Relaxed surfaces of MoCrGaO6 (P42nm)

Miller indices refer to the conventional cell with roughly a = 4.6 Å, c = 8.9 Å. A slab's termination, or an adsorbate's site, needn't be the most stable one. Unless it was free, the lattice is the bulk crystal's, which may come from another functional.

A (110) slab (12 Cr, 12 Ga, 12 Mo and 72 O atoms, net moment 2 μB), relaxed in r2SCAN+U with the first 30 atoms held:
108
Lattice="6.4758 0 0 0 17.7377 0 0 0 24.94" pbc="T T F"
O 3.234 4.454 5.998
O 3.234 13.324 6
O 6.472 1.441 6.725
O 6.473 10.31 6.724
O 6.473 7.37 6.767
O 6.473 16.239 6.767
Mo 3.234 4.446 7.683
Mo 6.474 8.855 7.73
Mo 3.234 13.315 7.685
Mo 6.473 17.724 7.73
O 1.998 0.001 7.809
O 4.472 0.001 7.81
O 1.998 8.87 7.809
O 4.473 8.87 7.81
O 1.963 2.943 7.871
O 4.505 2.944 7.872
O 1.921 5.86 7.897
O 4.546 5.862 7.897
O 1.964 11.812 7.872
O 4.506 11.812 7.872
O 1.922 14.73 7.899
O 4.547 14.73 7.898
Ga 3.235 1.474 8.11
Cr 6.472 2.839 8.101
Cr 3.236 7.39 8.089
Ga 3.235 10.343 8.11
Cr 6.473 11.708 8.101
Cr 3.235 16.259 8.09
Ga 6.473 6.036 8.262
Ga 6.472 14.905 8.262
O 6.471 4.424 9.218
O 6.472 13.293 9.206
O 6.473 1.382 9.25
O 6.473 7.551 9.299
O 6.473 10.253 9.254
O 6.472 16.425 9.288
O 3.234 4.424 9.889
O 3.235 7.436 9.947
O 3.235 13.309 9.882
O 3.235 1.478 9.989
O 3.235 10.28 9.971
O 3.235 16.333 9.953
Ga 3.232 5.853 11.135
O 1.322 0.026 11.225
Mo 3.236 0.027 11.246
O 5.148 0.027 11.226
Ga 6.474 1.446 11.229
O 1.268 3.023 11.183
O 5.202 3.023 11.184
Cr 3.232 3.098 11.219
O 1.24 5.857 11.221
O 5.229 5.858 11.22
Cr 6.474 7.465 11.238
O 1.32 8.885 11.238
O 5.151 8.886 11.239
Ga 0 10.327 11.225
O 1.254 11.911 11.208
Cr 3.234 11.948 11.212
O 5.216 11.91 11.208
Mo 6.471 13.317 11.221
Ga 3.233 14.663 11.212
O 1.237 14.751 11.209
O 5.232 14.751 11.208
Cr 6.473 16.328 11.216
Mo 6.469 4.452 11.252
Mo 3.237 8.919 11.261
O 3.235 4.345 12.422
O 3.235 7.395 12.439
O 3.234 1.464 12.458
O 3.235 10.313 12.478
O 3.235 13.31 12.535
O 3.235 16.313 12.484
O 6.473 16.411 13.139
O 6.473 1.395 13.2
O 6.472 4.392 13.199
O 6.473 7.532 13.166
O 6.473 10.271 13.174
O 6.472 13.293 13.213
Ga 6.473 6.02 14.23
Ga 6.472 14.9 14.175
Cr 3.234 7.35 14.338
Cr 6.472 11.706 14.336
Ga 3.234 1.489 14.354
Cr 6.473 2.827 14.392
Ga 3.233 10.328 14.361
Cr 3.235 16.254 14.357
O 4.548 5.88 14.547
O 1.921 14.718 14.538
O 4.548 14.719 14.539
O 1.957 2.902 14.643
O 4.512 2.902 14.641
O 1.921 5.88 14.55
O 1.991 8.869 14.612
O 4.479 8.869 14.61
O 1.966 11.812 14.568
O 4.503 11.812 14.569
O 1.995 17.721 14.615
O 4.474 17.721 14.614
Mo 6.472 8.847 14.718
Mo 6.473 17.713 14.71
Mo 3.234 13.309 14.767
Mo 3.236 4.408 15.031
O 6.472 1.408 15.741
O 6.472 7.402 15.718
O 6.472 10.318 15.706
O 6.472 16.224 15.667
O 3.233 13.325 16.451
O 3.239 4.483 16.696

A (110) slab with OH added as an adsorbate (12 Cr, 12 Ga, 1 H, 12 Mo and 73 O atoms, net moment 1 μB), relaxed in r2SCAN+U with the first 30 atoms held:
110
Lattice="6.4758 0 0 0 17.7377 0 0 0 24.94" pbc="T T F"
O 3.234 4.454 5.998
O 3.234 13.324 6
O 6.472 1.441 6.725
O 6.473 10.31 6.724
O 6.473 7.37 6.767
O 6.473 16.239 6.767
Mo 3.234 4.446 7.683
Mo 6.474 8.855 7.73
Mo 3.234 13.315 7.685
Mo 6.473 17.724 7.73
O 1.998 0.001 7.809
O 4.472 0.001 7.81
O 1.998 8.87 7.809
O 4.473 8.87 7.81
O 1.963 2.943 7.871
O 4.505 2.944 7.872
O 1.921 5.86 7.897
O 4.546 5.862 7.897
O 1.964 11.812 7.872
O 4.506 11.812 7.872
O 1.922 14.73 7.899
O 4.547 14.73 7.898
Ga 3.235 1.474 8.11
Cr 6.472 2.839 8.101
Cr 3.236 7.39 8.089
Ga 3.235 10.343 8.11
Cr 6.473 11.708 8.101
Cr 3.235 16.259 8.09
Ga 6.473 6.036 8.262
Ga 6.472 14.905 8.262
O 6.472 4.425 9.215
O 6.473 10.255 9.248
O 6.472 13.295 9.212
O 6.473 1.387 9.251
O 6.473 7.552 9.29
O 6.473 16.424 9.29
O 3.234 4.437 9.887
O 3.235 13.307 9.882
O 3.234 1.434 9.973
O 3.235 7.424 9.96
O 3.235 10.287 9.978
O 3.234 16.308 9.957
O 1.318 0.024 11.219
Mo 3.234 0.02 11.219
O 5.151 0.024 11.219
Ga 6.472 1.454 11.218
O 1.25 3.037 11.217
O 5.218 3.037 11.217
Cr 3.234 3.064 11.205
Mo 6.472 4.451 11.213
Ga 3.234 5.81 11.199
O 1.239 5.875 11.227
O 5.23 5.875 11.226
Cr 6.473 7.468 11.216
O 1.316 8.891 11.227
O 5.154 8.891 11.226
Ga 6.473 10.319 11.209
O 1.252 11.91 11.211
Cr 3.235 11.925 11.198
O 5.218 11.91 11.211
Mo 6.472 13.315 11.214
O 1.236 14.749 11.218
Ga 3.234 14.653 11.219
O 5.233 14.749 11.217
Cr 6.472 16.33 11.219
Mo 3.235 8.863 11.278
O 3.234 1.437 12.46
O 3.234 4.442 12.534
O 3.235 7.483 12.54
O 3.235 10.331 12.451
O 3.235 13.295 12.539
O 3.235 16.309 12.485
O 6.471 7.571 13.134
O 6.473 16.428 13.15
O 6.472 1.387 13.19
O 6.471 4.42 13.225
O 6.472 10.266 13.18
O 6.472 13.296 13.224
Ga 6.471 6.047 14.145
Ga 6.473 14.905 14.173
Ga 3.234 1.467 14.322
Cr 6.471 2.84 14.336
Ga 3.232 10.356 14.311
Cr 6.473 11.713 14.336
Cr 3.234 16.258 14.353
O 1.926 5.876 14.456
O 4.539 5.877 14.452
O 1.923 14.734 14.535
O 4.547 14.734 14.535
O 1.997 0.004 14.633
O 4.472 0.003 14.632
O 1.966 2.949 14.555
O 4.502 2.949 14.555
Cr 3.232 7.406 14.606
O 1.994 8.888 14.589
O 4.474 8.892 14.592
O 1.962 11.82 14.565
O 4.507 11.82 14.566
Mo 3.233 4.449 14.664
Mo 6.468 8.86 14.692
Mo 6.472 17.724 14.71
Mo 3.236 13.316 14.756
O 6.471 7.37 15.647
O 6.472 1.446 15.714
O 6.475 10.313 15.703
O 6.473 16.24 15.672
O 3.236 4.582 16.367
O 3.241 7.353 16.367
O 3.235 13.335 16.44
H 3.227 6.433 16.703

A (110) slab with O added as an adsorbate (12 Cr, 12 Ga, 12 Mo and 73 O atoms, net moment 2 μB), relaxed in r2SCAN+U with the first 30 atoms held:
109
Lattice="6.4758 0 0 0 17.7377 0 0 0 24.94" pbc="T T F"
O 3.234 4.454 5.998
O 3.234 13.324 6
O 6.472 1.441 6.725
O 6.473 10.31 6.724
O 6.473 7.37 6.767
O 6.473 16.239 6.767
Mo 3.234 4.446 7.683
Mo 6.474 8.855 7.73
Mo 3.234 13.315 7.685
Mo 6.473 17.724 7.73
O 1.998 0.001 7.809
O 4.472 0.001 7.81
O 1.998 8.87 7.809
O 4.473 8.87 7.81
O 1.963 2.943 7.871
O 4.505 2.944 7.872
O 1.921 5.86 7.897
O 4.546 5.862 7.897
O 1.964 11.812 7.872
O 4.506 11.812 7.872
O 1.922 14.73 7.899
O 4.547 14.73 7.898
Ga 3.235 1.474 8.11
Cr 6.472 2.839 8.101
Cr 3.236 7.39 8.089
Ga 3.235 10.343 8.11
Cr 6.473 11.708 8.101
Cr 3.235 16.259 8.09
Ga 6.473 6.036 8.262
Ga 6.472 14.905 8.262
O 6.472 4.423 9.223
O 6.473 10.257 9.244
O 6.472 13.296 9.219
O 6.473 1.389 9.253
O 6.473 7.548 9.295
O 6.472 16.423 9.292
O 3.235 4.429 9.891
O 3.235 7.413 9.94
O 3.235 13.303 9.888
O 3.235 1.437 9.978
O 3.235 10.28 9.969
O 3.235 16.306 9.959
O 1.318 0.022 11.219
Mo 3.235 0.014 11.214
O 5.151 0.022 11.22
Ga 6.473 1.455 11.22
O 1.249 3.04 11.239
O 5.22 3.04 11.239
Cr 3.235 3.066 11.217
Mo 6.472 4.459 11.207
Ga 3.235 5.817 11.184
O 1.236 5.871 11.229
O 5.234 5.872 11.229
Cr 6.473 7.474 11.22
O 1.308 8.9 11.234
O 5.162 8.899 11.234
Ga 6.472 10.315 11.195
O 1.25 11.903 11.222
Cr 3.235 11.903 11.194
O 5.22 11.903 11.223
Mo 6.473 13.308 11.216
Ga 3.235 14.638 11.227
O 1.237 14.744 11.23
O 5.233 14.744 11.23
Cr 6.473 16.327 11.222
Mo 3.235 8.846 11.303
O 3.233 7.447 12.441
O 3.233 1.435 12.463
O 3.234 4.453 12.544
O 3.235 10.322 12.468
O 3.234 16.311 12.491
O 3.235 13.287 12.555
O 6.474 7.577 13.148
O 6.473 1.381 13.19
O 6.474 10.235 13.207
O 6.474 13.285 13.237
O 6.475 16.427 13.154
O 6.471 4.453 13.262
Ga 6.464 6.062 14.174
Ga 6.473 14.901 14.173
Ga 3.239 1.463 14.317
Cr 6.467 2.841 14.326
Ga 3.238 10.341 14.317
Cr 6.474 11.702 14.344
Cr 3.236 16.256 14.358
O 1.953 2.96 14.537
O 4.511 2.957 14.534
O 1.97 5.959 14.508
O 4.497 5.963 14.504
O 1.923 14.731 14.537
O 4.548 14.731 14.537
O 2.001 0.007 14.64
O 4.473 0.003 14.638
O 2.022 8.838 14.645
O 4.45 8.836 14.645
O 1.964 11.793 14.571
O 4.509 11.794 14.57
Mo 3.224 4.432 14.665
Mo 0.002 8.847 14.697
Mo 3.235 13.311 14.732
Mo 0 17.723 14.712
Cr 3.238 7.389 14.924
O 6.472 1.45 15.709
O 6.474 7.364 15.672
O 6.473 10.295 15.715
O 6.475 16.24 15.674
O 3.243 4.488 16.354
O 3.236 13.318 16.418
O 3.236 7.294 16.458

A (110) slab with O2H added as an adsorbate (12 Cr, 12 Ga, 1 H, 12 Mo and 74 O atoms, net moment 1 μB), relaxed in r2SCAN+U with the first 30 atoms held:
111
Lattice="6.4758 0 0 0 17.7377 0 0 0 24.94" pbc="T T F"
O 3.234 4.454 5.998
O 3.234 13.324 6
O 6.472 1.441 6.725
O 6.473 10.31 6.724
O 6.473 7.37 6.767
O 6.473 16.239 6.767
Mo 3.234 4.446 7.683
Mo 6.474 8.855 7.73
Mo 3.234 13.315 7.685
Mo 6.473 17.724 7.73
O 1.998 0.001 7.809
O 4.472 0.001 7.81
O 1.998 8.87 7.809
O 4.473 8.87 7.81
O 1.963 2.943 7.871
O 4.505 2.944 7.872
O 1.921 5.86 7.897
O 4.546 5.862 7.897
O 1.964 11.812 7.872
O 4.506 11.812 7.872
O 1.922 14.73 7.899
O 4.547 14.73 7.898
Ga 3.235 1.474 8.11
Cr 6.472 2.839 8.101
Cr 3.236 7.39 8.089
Ga 3.235 10.343 8.11
Cr 6.473 11.708 8.101
Cr 3.235 16.259 8.09
Ga 6.473 6.036 8.262
Ga 6.472 14.905 8.262
O 6.473 1.385 9.25
O 6.472 4.425 9.213
O 6.474 10.256 9.248
O 6.473 13.295 9.212
O 0 7.553 9.29
O 6.472 16.423 9.29
O 3.232 4.435 9.885
O 3.232 13.305 9.886
O 3.232 1.433 9.972
O 3.23 7.426 9.963
O 3.23 10.291 9.981
O 3.233 16.305 9.958
O 1.316 0.024 11.22
Mo 3.233 0.027 11.219
O 5.149 0.024 11.217
Ga 6.472 1.456 11.217
O 1.249 3.039 11.22
O 5.217 3.034 11.212
Cr 3.234 3.07 11.212
Mo 6.468 4.451 11.217
Ga 3.231 5.799 11.205
O 1.237 5.877 11.231
O 5.227 5.879 11.218
Cr 6.469 7.467 11.219
O 1.314 8.894 11.234
O 5.152 8.894 11.217
Ga 6.47 10.321 11.208
O 1.25 11.91 11.216
Cr 3.233 11.931 11.203
O 5.215 11.913 11.209
Mo 6.471 13.317 11.213
O 1.234 14.749 11.217
Ga 3.233 14.661 11.217
O 5.232 14.749 11.216
Cr 6.471 16.332 11.218
Mo 3.234 8.863 11.269
O 3.234 1.434 12.463
O 3.239 4.443 12.537
O 3.241 7.489 12.545
O 3.243 10.333 12.452
O 3.233 13.298 12.537
O 3.233 16.306 12.482
O 6.45 7.569 13.142
O 6.469 16.429 13.148
O 6.466 1.385 13.189
O 6.453 4.421 13.218
O 6.45 10.273 13.182
O 6.469 13.302 13.222
Ga 6.451 6.045 14.155
Ga 6.463 14.91 14.173
Ga 3.233 1.48 14.327
Cr 6.457 2.842 14.333
Ga 3.245 10.365 14.309
Cr 6.468 11.722 14.335
Cr 3.232 16.265 14.349
O 1.899 5.841 14.483
O 4.543 5.865 14.524
Cr 3.229 7.413 14.542
O 1.918 14.736 14.536
O 4.54 14.735 14.539
O 1.994 0.008 14.632
O 4.469 0.004 14.633
O 1.955 2.946 14.552
O 4.495 2.945 14.563
O 1.98 8.921 14.581
O 1.961 11.831 14.565
O 4.506 11.834 14.571
Mo 3.211 4.459 14.72
Mo 0.005 8.876 14.695
O 4.468 8.9 14.656
Mo 6.47 17.729 14.709
Mo 3.224 13.324 14.764
O 6.467 1.447 15.716
O 0.027 7.387 15.65
O 6.474 10.33 15.712
O 6.47 16.241 15.671
O 3.216 4.484 16.412
O 3.023 7.252 16.423
O 3.226 13.337 16.45
O 4.118 7.51 17.182
H 3.824 7.208 18.061

A (110) slab with O2H added as an adsorbate (12 Cr, 12 Ga, 1 H, 12 Mo and 74 O atoms, net moment 1 μB), relaxed in r2SCAN+U with the first 30 atoms held:
111
Lattice="6.4758 0 0 0 17.7377 0 0 0 24.94" pbc="T T F"
O 3.234 4.454 5.998
O 3.234 13.324 6
O 6.472 1.441 6.725
O 6.473 10.31 6.724
O 6.473 7.37 6.767
O 6.473 16.239 6.767
Mo 3.234 4.446 7.683
Mo 6.474 8.855 7.73
Mo 3.234 13.315 7.685
Mo 6.473 17.724 7.73
O 1.998 0.001 7.809
O 4.472 0.001 7.81
O 1.998 8.87 7.809
O 4.473 8.87 7.81
O 1.963 2.943 7.871
O 4.505 2.944 7.872
O 1.921 5.86 7.897
O 4.546 5.862 7.897
O 1.964 11.812 7.872
O 4.506 11.812 7.872
O 1.922 14.73 7.899
O 4.547 14.73 7.898
Ga 3.235 1.474 8.11
Cr 6.472 2.839 8.101
Cr 3.236 7.39 8.089
Ga 3.235 10.343 8.11
Cr 6.473 11.708 8.101
Cr 3.235 16.259 8.09
Ga 6.473 6.036 8.262
Ga 6.472 14.905 8.262
O 6.473 1.386 9.25
O 6.472 4.427 9.21
O 6.473 10.256 9.25
O 6.472 13.293 9.215
O 6.473 7.555 9.289
O 6.473 16.42 9.292
O 3.234 4.439 9.88
O 3.234 13.306 9.896
O 3.234 1.41 9.977
O 3.234 7.439 9.954
O 3.234 10.31 9.976
O 3.234 16.296 9.96
O 1.315 0.022 11.233
O 5.153 0.022 11.231
Ga 6.472 1.452 11.211
O 1.251 3.043 11.212
O 5.217 3.043 11.211
Cr 3.234 3.06 11.2
Mo 6.471 4.446 11.214
Ga 3.233 5.78 11.217
O 1.236 5.882 11.217
O 5.232 5.883 11.216
Cr 6.473 7.46 11.217
O 1.319 8.892 11.216
Mo 3.235 8.882 11.216
O 5.15 8.891 11.215
Ga 6.472 10.321 11.216
O 1.251 11.906 11.22
Cr 3.234 11.927 11.206
O 5.217 11.905 11.219
Mo 6.471 13.319 11.215
O 1.239 14.741 11.228
Ga 3.233 14.689 11.19
O 5.229 14.741 11.227
Cr 6.472 16.336 11.222
Mo 3.234 0.005 11.277
O 3.235 1.461 12.456
O 3.234 4.435 12.542
O 3.235 7.448 12.489
O 3.235 10.304 12.456
O 3.235 16.328 12.521
O 3.234 13.319 12.554
O 6.47 16.427 13.142
O 6.47 1.406 13.18
O 6.471 4.431 13.221
O 6.471 7.561 13.151
O 6.471 10.251 13.184
O 6.471 13.29 13.22
Ga 6.47 6.038 14.174
Ga 6.471 14.914 14.162
Ga 3.236 1.489 14.321
Cr 6.471 2.852 14.336
Ga 3.234 10.322 14.317
Cr 6.472 11.705 14.326
Cr 3.234 7.384 14.356
O 1.92 5.869 14.536
O 4.547 5.869 14.537
O 1.968 11.805 14.532
O 4.499 11.807 14.536
O 1.911 14.704 14.507
O 4.557 14.703 14.511
Cr 3.233 16.271 14.529
O 1.981 0.043 14.594
O 4.485 0.042 14.6
O 1.961 2.96 14.565
O 4.506 2.96 14.567
O 1.995 8.867 14.634
O 4.472 8.867 14.635
Mo 3.233 13.306 14.628
Mo 6.473 0.007 14.699
Mo 6.472 8.852 14.71
Mo 3.232 4.447 14.75
O 6.472 1.46 15.71
O 6.472 7.373 15.677
O 6.472 10.317 15.707
O 6.472 16.25 15.655
O 3.232 4.472 16.435
O 3.229 13.366 16.378
O 3.226 16.467 16.487
H 3.216 14.581 16.991
O 3.21 15.562 17.434

A (110) slab (12 Cr, 12 Ga, 12 Mo and 72 O atoms), relaxed in r2SCAN+U with the first 30 atoms held:
108
Lattice="6.4758 0 0 0 17.7377 0 0 0 24.94" pbc="T T F"
O 3.234 4.454 5.998
O 3.234 13.324 6
O 6.472 1.441 6.725
O 6.473 10.31 6.724
O 6.473 7.37 6.767
O 6.473 16.239 6.767
Mo 3.234 4.446 7.683
Mo 6.474 8.855 7.73
Mo 3.234 13.315 7.685
Mo 6.473 17.724 7.73
O 1.998 0.001 7.809
O 4.472 0.001 7.81
O 1.998 8.87 7.809
O 4.473 8.87 7.81
O 1.963 2.943 7.871
O 4.505 2.944 7.872
O 1.921 5.86 7.897
O 4.546 5.862 7.897
O 1.964 11.812 7.872
O 4.506 11.812 7.872
O 1.922 14.73 7.899
O 4.547 14.73 7.898
Ga 3.235 1.474 8.11
Cr 6.472 2.839 8.101
Cr 3.236 7.39 8.089
Ga 3.235 10.343 8.11
Cr 6.473 11.708 8.101
Cr 3.235 16.259 8.09
Ga 6.473 6.036 8.262
Ga 6.472 14.905 8.262
O 6.472 4.424 9.213
O 6.472 13.293 9.213
O 6.473 1.386 9.251
O 6.473 7.554 9.291
O 6.473 10.255 9.251
O 6.473 16.423 9.291
O 3.234 4.438 9.891
O 3.234 13.307 9.891
O 3.234 1.433 9.974
O 3.234 7.436 9.958
O 3.234 10.302 9.975
O 3.234 16.305 9.958
O 1.318 0.022 11.221
Mo 3.235 0.026 11.22
O 5.151 0.023 11.22
Ga 6.473 1.454 11.22
O 1.251 3.037 11.221
O 5.218 3.037 11.22
Cr 3.234 3.072 11.22
Mo 6.472 4.448 11.22
Ga 3.234 5.793 11.22
O 1.235 5.877 11.22
O 5.233 5.877 11.22
Cr 6.472 7.461 11.22
O 1.318 8.891 11.221
Mo 3.235 8.895 11.22
O 5.151 8.892 11.22
Ga 6.473 10.322 11.221
O 1.251 11.906 11.221
Cr 3.234 11.94 11.221
O 5.218 11.906 11.221
Mo 6.472 13.317 11.22
O 1.235 14.746 11.22
Ga 3.234 14.661 11.221
O 5.233 14.746 11.22
Cr 6.472 16.33 11.221
O 3.235 1.433 12.466
O 3.235 7.438 12.484
O 3.234 10.302 12.466
O 3.234 16.306 12.484
O 3.234 4.439 12.55
O 3.235 13.307 12.551
O 6.471 1.386 13.19
O 6.471 4.425 13.228
O 6.472 7.554 13.151
O 6.472 10.255 13.19
O 6.471 13.293 13.228
O 6.472 16.423 13.151
Ga 6.471 6.035 14.18
Ga 6.472 14.904 14.179
Ga 3.236 1.474 14.33
Cr 6.472 2.839 14.339
Ga 3.234 10.343 14.33
Cr 6.472 11.708 14.339
Cr 3.234 7.389 14.353
Cr 3.233 16.258 14.352
O 1.921 5.861 14.543
O 4.546 5.861 14.545
O 1.921 14.729 14.541
O 4.547 14.73 14.545
O 1.996 0.002 14.632
O 4.471 0 14.632
O 1.963 2.943 14.568
O 4.505 2.944 14.569
O 1.997 8.87 14.632
O 4.471 8.87 14.632
O 1.963 11.812 14.569
O 4.505 11.813 14.57
Mo 6.472 8.854 14.712
Mo 6.472 17.723 14.712
Mo 3.233 4.445 14.758
Mo 3.234 13.314 14.758
O 6.471 1.442 15.716
O 6.471 7.37 15.674
O 6.472 10.31 15.716
O 6.472 16.239 15.674
O 3.231 4.453 16.443
O 3.231 13.325 16.443
